Relaxed point defects in Ga4SbAs3 (P-43m)

Each is one defect in a periodic cell, named by the atoms that it adds and removes. Nearby atoms may have rearranged, and its site needn't be the most stable one. Unless it was free, the lattice is the bulk crystal's, which may come from another functional.

One interstitial Cl atom (As18ClGa24Sb6, charge -1), relaxed in r2SCAN+rVV10:
49
Lattice="-5.7645 -5.7645 5.7645 -5.7645 5.7645 5.7645 -5.7645 0 -11.5289" pbc="T T T"
Ga -7.256 -1.488 -10.017
Ga -7.316 1.482 -7.285
As -8.645 -2.873 -5.902
Sb -5.732 0.047 -5.814
As -8.665 2.88 -5.801
Sb -11.501 -0.031 -5.745
Ga -10.062 -4.293 -4.305
Ga -7.208 -1.444 -4.297
Ga -10.046 1.549 -4.284
As -11.671 -2.877 -2.905
Cl -8.642 -2.869 -2.894
As -2.866 -0.008 -2.858
As -8.646 0.149 -2.884
As -11.545 2.88 -2.881
Ga -7.228 -4.294 -1.466
Ga -4.206 -1.501 -1.458
Ga -10.085 -1.447 -1.47
Ga -13.032 1.474 -1.541
Ga -7.244 1.55 -1.486
Ga -10.036 4.219 -1.476
Sb -11.56 0.047 0.045
Sb -5.79 -0.03 -0.025
As -8.625 2.882 0.031
As -8.647 -2.874 0.126
Ga -4.3 1.477 1.441
Ga -10.023 -4.288 1.534
Ga -13.02 -1.544 1.472
Ga -7.25 -1.492 1.544
Ga -9.974 1.483 1.515
Ga -7.249 4.269 1.52
As -2.916 0.007 2.841
As -11.511 -2.885 2.876
As -5.763 -2.888 2.878
As -14.411 -0.139 2.881
As -8.612 0.005 2.918
As -11.381 2.888 2.899
As -5.763 2.855 2.879
Ga -10.033 -1.489 4.247
Ga -4.276 -1.493 4.212
Ga -7.248 -4.275 4.264
Ga -7.224 1.475 4.316
As -8.668 -2.896 5.722
Sb -5.786 5.728 5.735
Sb -11.506 -0.038 5.788
As -8.62 2.867 5.799
Ga -7.319 -1.499 7.218
Ga -10.042 1.49 7.256
As -8.664 -0.008 8.615
Ga -10.04 -1.496 10.005

One interstitial Cl atom (As18ClGa24Sb6, charge +1), loosely relaxed in r2SCAN+rVV10:
49
Lattice="-5.7645 -5.7645 5.7645 -5.7645 5.7645 5.7645 -5.7645 0 -11.5289" pbc="T T T"
Ga -7.259 -1.453 -10
As -8.627 0.053 -8.584
Ga -7.403 1.556 -7.007
As -8.589 -2.828 -5.778
Sb -5.729 0.038 -5.771
Sb -11.528 -0.005 -5.73
As -8.774 2.927 -5.604
Ga -9.612 -4.742 -4.725
Ga -7.213 -1.452 -4.259
Ga -10.115 1.485 -4.191
Cl -11.638 -3.921 -3.899
As -5.744 -2.859 -2.891
As -2.851 0.019 -2.861
As -8.595 0.059 -2.88
As -11.552 2.909 -2.857
As -11.933 -2.286 -2.3
Ga -7.214 -4.234 -1.488
Ga -4.241 -1.488 -1.499
Ga -13.01 1.539 -1.491
Ga -7.215 1.532 -1.465
Ga -10.042 4.272 -1.497
Ga -9.844 -1.391 -1.394
As -8.595 -2.886 0.048
Sb -11.544 0.014 0.014
Sb -5.751 -0.024 -0.024
As -8.644 2.903 0.005
Ga -10.003 -4.282 1.514
Ga -12.95 -1.536 1.544
Ga -7.259 -1.426 1.522
Ga -4.252 1.439 1.458
Ga -10.024 1.515 1.503
Ga -7.245 4.292 1.5
As -5.778 2.791 2.803
As -11.457 -2.894 2.912
As -5.796 -2.814 2.903
As -14.319 -0.049 2.921
As -8.657 0.031 2.909
Ga -4.243 4.124 4.133
Ga -7.23 -4.231 4.301
Ga -10 -1.485 4.307
Ga -4.277 -1.473 4.278
Ga -7.252 1.501 4.311
Sb -5.782 5.55 5.551
As -8.618 -2.855 5.83
Sb -11.525 0.007 5.762
As -8.647 2.908 5.793
Ga -10.133 1.588 7.245
Ga -7.425 -1.247 7.318
As -8.799 0.161 8.698

One interstitial Cl atom (As18ClGa24Sb6, atomic moments summing to 0.6 μB), loosely relaxed in r2SCAN+rVV10:
49
Lattice="-5.7645 -5.7645 5.7645 -5.7645 5.7645 5.7645 -5.7645 0 -11.5289" pbc="T T T"
Ga -7.229 -1.452 -10.018
As -8.629 0.021 -8.605
Ga -10.042 -1.482 -7.25
Ga -7.392 1.549 -7.075
As -8.579 -2.832 -5.782
Sb -5.744 0.038 -5.785
Sb -11.53 -0.028 -5.713
As -8.768 2.892 -5.608
Ga -9.627 -4.735 -4.721
Ga -7.217 -1.441 -4.258
Ga -10.115 1.48 -4.182
Cl -11.577 -3.896 -3.899
As -5.75 -2.828 -2.859
As -8.612 0.044 -2.867
As -2.848 0.014 -2.872
As -11.546 2.907 -2.848
As -12.133 -2.13 -2.134
Ga -7.219 -4.24 -1.483
Ga -4.23 -1.475 -1.485
Ga -12.996 1.527 -1.477
Ga -7.227 1.524 -1.47
Ga -10.033 4.282 -1.495
Ga -9.926 -1.413 -1.416
As -8.617 -2.885 0.032
Sb -5.76 -0.025 -0.021
As -8.637 2.91 0.011
Sb -11.505 0.055 0.059
Ga -4.245 1.426 1.448
Ga -10.007 -4.288 1.5
Ga -12.95 -1.536 1.516
Ga -7.283 -1.432 1.508
Ga -10.032 1.557 1.538
Ga -7.225 4.289 1.495
As -5.757 2.784 2.793
As -11.466 -2.899 2.901
As -5.807 -2.811 2.897
As -14.307 -0.057 2.913
As -8.656 0.041 2.909
Ga -4.214 4.116 4.125
Ga -7.219 -4.251 4.297
Ga -10.005 -1.491 4.293
Ga -7.227 1.486 4.307
Sb -5.744 5.538 5.533
As -8.622 -2.871 5.803
Sb -11.505 0.018 5.766
As -8.628 2.905 5.786
Ga -7.413 -1.315 7.321
Ga -10.117 1.601 7.255
As -8.778 0.163 8.678
